Relaxed surfaces of IrLi9Pd7In6Mg (P2)

Miller indices refer to the conventional cell with roughly a = 6.2 Å, b = 6.2 Å, c = 9.9 Å, beta = 108.4°. A slab's termination, or an adsorbate's site, needn't be the most stable one. Unless it was free, the lattice is the bulk crystal's, which may come from another functional.

A (22-1) slab (30 In, 5 Ir, 45 Li, 5 Mg and 35 Pd atoms), relaxed in r2SCAN+rVV10 with the first 24 atoms held:
120
Lattice="8.8954 0 0 0.0415 19.0619 0 0 0 23.3509" pbc="T T F"
Li 2.18 1.573 11.647
In 6.577 4.746 11.618
In 2.169 11.06 11.647
Mg 6.598 14.277 11.619
In 2.186 17.494 11.644
Li 6.609 1.579 11.687
Pd 4.391 3.067 11.658
Li 8.839 3.113 11.733
In 2.208 4.746 11.698
Pd 8.851 6.263 11.668
Pd 4.405 6.38 11.66
Li 2.165 7.92 11.675
Li 6.653 7.914 11.658
Li 4.418 9.512 11.673
Li 8.852 9.512 11.659
In 6.66 11.08 11.708
Pd 4.411 12.644 11.666
Pd 8.868 12.761 11.665
Li 2.262 14.277 11.731
Li 0.045 15.91 11.661
Pd 4.417 15.957 11.66
In 6.694 17.474 11.687
Pd 4.444 19.043 11.678
Ir 8.88 19.043 11.666
Li 2.099 1.462 6.965
Li 6.683 1.472 6.959
In 2.083 4.733 7.024
Mg 1.93 14.263 7.046
In 2.209 17.524 6.997
In 6.653 17.577 7.04
Li 4.369 3.065 7.099
Li 6.867 14.26 7.114
Li 4.443 15.934 7.143
In 6.658 4.698 7.152
Li 2.174 7.74 7.166
Li 6.551 7.718 7.185
Li 4.326 9.601 7.181
Li 8.82 9.619 7.205
In 2.176 11.195 7.214
In 6.51 11.213 7.181
Pd 8.847 3.141 7.407
Pd 8.827 6.237 7.417
Pd 4.318 12.757 7.425
Pd 8.893 19.034 7.402
Pd 4.361 6.014 7.531
Pd 8.812 12.529 7.473
Pd 8.871 16.146 7.473
Ir 4.413 18.888 7.493
Ir 2.184 9.532 9.328
Pd 6.611 9.531 9.349
Li 2.2 19.009 9.33
Li 6.591 0.006 9.391
In 4.348 1.567 9.432
Pd 6.593 3.099 9.41
Pd 2.179 3.226 9.385
Li 2.227 6.334 9.414
Pd 6.596 6.407 9.448
In 4.37 7.972 9.403
In 8.874 7.981 9.441
In 8.809 14.321 9.444
Pd 2.206 15.85 9.357
Pd 6.619 15.943 9.35
In 8.862 1.554 9.527
Mg 8.778 4.732 9.495
Li 4.399 11.11 9.483
Li 2.167 12.693 9.512
Pd 6.603 12.66 9.476
In 4.433 14.343 9.49
Li 4.407 17.443 9.516
Li 8.872 17.512 9.541
Li 4.458 4.672 9.589
Li 8.837 11.093 9.554
In 8.837 1.518 13.836
Li 0.055 4.74 13.795
Mg 4.369 4.686 13.798
Li 8.895 11.087 13.766
Pd 2.209 12.658 13.817
In 4.383 14.332 13.826
Li 4.474 17.424 13.838
Li 8.875 17.494 13.782
In 4.439 1.571 13.91
Pd 2.192 3.094 13.918
Li 6.73 6.318 13.913
Pd 2.202 6.405 13.871
In 4.479 7.943 13.935
In 8.846 8 13.878
Li 4.414 11.105 13.861
Li 6.655 12.706 13.949
In 8.907 14.309 13.876
Pd 2.233 15.95 13.943
Pd 6.635 3.211 13.95
Pd 2.229 9.5 13.976
Ir 6.638 9.55 14.031
Pd 6.65 15.811 13.995
Li 2.251 19.028 13.98
Li 6.656 19.021 13.963
Pd 8.866 3.226 15.839
Pd 8.885 6.186 15.823
Pd 4.458 6.081 15.908
Pd 0.027 12.494 15.854
Pd 4.414 12.748 15.91
Pd 0.059 16.124 15.854
Ir 4.5 18.903 15.852
Pd 0.059 18.963 15.926
Li 2.208 7.727 16.149
Li 8.84 9.644 16.104
In 2.296 11.143 16.144
Mg 2.032 14.244 16.147
In 2.179 4.697 16.161
Li 6.69 7.732 16.166
Li 4.505 9.538 16.174
In 6.605 11.238 16.152
Li 4.552 15.852 16.216
Li 6.822 1.466 16.333
In 6.714 4.732 16.303
In 2.311 17.51 16.327
In 6.708 17.528 16.281
Li 2.076 1.467 16.359
Li 4.46 2.915 16.379
Li 7.026 14.241 16.452

A (011) slab (12 In, 2 Ir, 18 Li, 2 Mg and 14 Pd atoms), relaxed in r2SCAN+rVV10 with the first 20 atoms held:
48
Lattice="6.3087 0 0 -3.1251 11.4091 0 0 0 24.4051" pbc="T T F"
Pd 3.142 0.73 10.229
Li 0.042 0.851 10.201
In 1.574 2.996 10.579
Li 4.706 2.972 10.622
Li 0 5.173 11.07
Pd 3.154 5.177 11.076
Li -1.593 7.369 11.501
In 1.567 7.364 11.547
Pd 3.166 9.605 11.896
Li -0.042 9.532 11.996
In 4.717 0.349 12.409
Li 1.563 0.375 12.448
Pd 3.144 2.584 12.75
Pd -0.005 2.549 12.78
Li 1.593 4.699 13.257
In 4.741 4.744 13.271
Ir 0 6.891 13.682
Li 3.154 6.886 13.673
In -1.574 9.031 14.116
Li 1.602 9.079 14.11
Li -1.58 8.306 7.126
In 1.549 8.323 7.185
Pd 3.106 10.416 7.716
Pd 0.06 10.498 7.745
Li 1.443 1.197 7.791
In 4.769 1.247 7.872
Li 3.083 3.397 8.262
Ir -0.16 3.341 8.676
Li 1.468 5.603 8.704
In 4.764 5.571 8.793
Pd 3.149 7.651 9.316
Pd -0.017 7.757 9.324
In -1.581 9.93 9.749
Mg 1.595 9.94 9.796
Pd 3.209 11.26 14.54
Pd -0.022 11.22 14.606
Mg 4.662 2.06 14.89
In 1.59 2.061 14.981
Pd 3.063 4.276 15.325
Li -0.03 4.283 15.743
In 1.624 6.506 15.818
Li -1.757 6.509 15.927
Pd 2.982 8.811 16.136
Li 0.084 8.748 16.326
Li -1.688 11.07 16.814
In 1.588 11.054 16.811
Pd -0.166 1.862 16.955
Li 3.443 2.782 17.452

A (012) slab (18 In, 3 Ir, 27 Li, 3 Mg and 21 Pd atoms), relaxed in r2SCAN+rVV10 with the first 28 atoms held:
72
Lattice="6.3087 0 0 -3.1251 15.7528 0 0 0 25.444" pbc="T T F"
Li -1.593 9.707 10.64
In 1.567 9.718 10.685
Li 0 7.493 10.964
Pd 3.154 7.498 10.968
In 1.574 5.277 11.225
Li 4.706 5.268 11.273
Pd 3.142 3.023 11.648
Li 0.042 3.128 11.582
In 1.563 0.802 11.866
Mg 4.717 0.804 11.867
Pd 3.165 14.337 12.289
Pd 0.005 14.37 12.256
Li 1.602 12.188 12.532
In -1.574 12.144 12.553
Li 3.154 9.974 12.85
Ir 0 9.982 12.856
Li 1.593 7.774 13.185
In 4.741 7.82 13.183
Pd -0.005 5.587 13.449
Pd 3.144 5.61 13.409
In 4.717 3.389 13.831
Li 1.563 3.426 13.859
Pd -0.017 1.188 14.064
Li 3.083 1.152 14.182
Li -1.593 14.7 14.434
In 1.567 14.711 14.48
Li 0 12.486 14.759
Pd 3.154 12.491 14.763
Li 0.376 3.823 7.081
Li 4.611 0.466 7.422
Pd 3.003 2.599 7.364
In 1.596 0.389 7.509
Li 3.254 13.877 7.681
In -1.607 11.509 7.906
Mg 1.528 11.447 7.979
Pd -0.149 13.763 8.056
Li 1.465 7.268 8.479
In 4.723 7.161 8.629
Pd -0.09 9.422 8.601
Li 2.947 4.904 8.691
Pd 3.231 9.39 8.65
In 4.781 2.866 9.314
Ir -0.115 5.091 9.258
Li 1.514 2.767 9.416
Pd -0.056 0.566 9.648
Pd 3.196 0.633 9.68
In 1.595 14.124 10.014
Li -1.602 14.21 10.113
Pd 3.169 11.952 10.226
Li -0.095 11.9 10.307
Li -1.578 10.23 14.942
In 1.58 10.258 14.984
Pd 3.123 8.005 15.521
Li 0.059 8.104 15.465
Mg 4.681 5.794 15.611
In 1.578 5.767 15.676
Pd 0.025 3.496 16.023
Pd 3.119 3.595 16.083
In 1.581 1.339 16.427
Ir -0.136 14.875 16.417
Li 4.589 1.422 16.49
Li 3.008 14.959 16.857
Pd -0.113 10.568 17.011
Pd 3.297 10.575 16.964
In -1.569 12.802 17.099
Li 1.481 12.647 17.217
Pd -0.109 6.249 17.668
In -1.579 8.469 17.762
Li 1.528 8.731 17.842
Li 3.006 6.256 18.113
Li 1.474 3.764 18.232
In 4.767 4.027 18.168
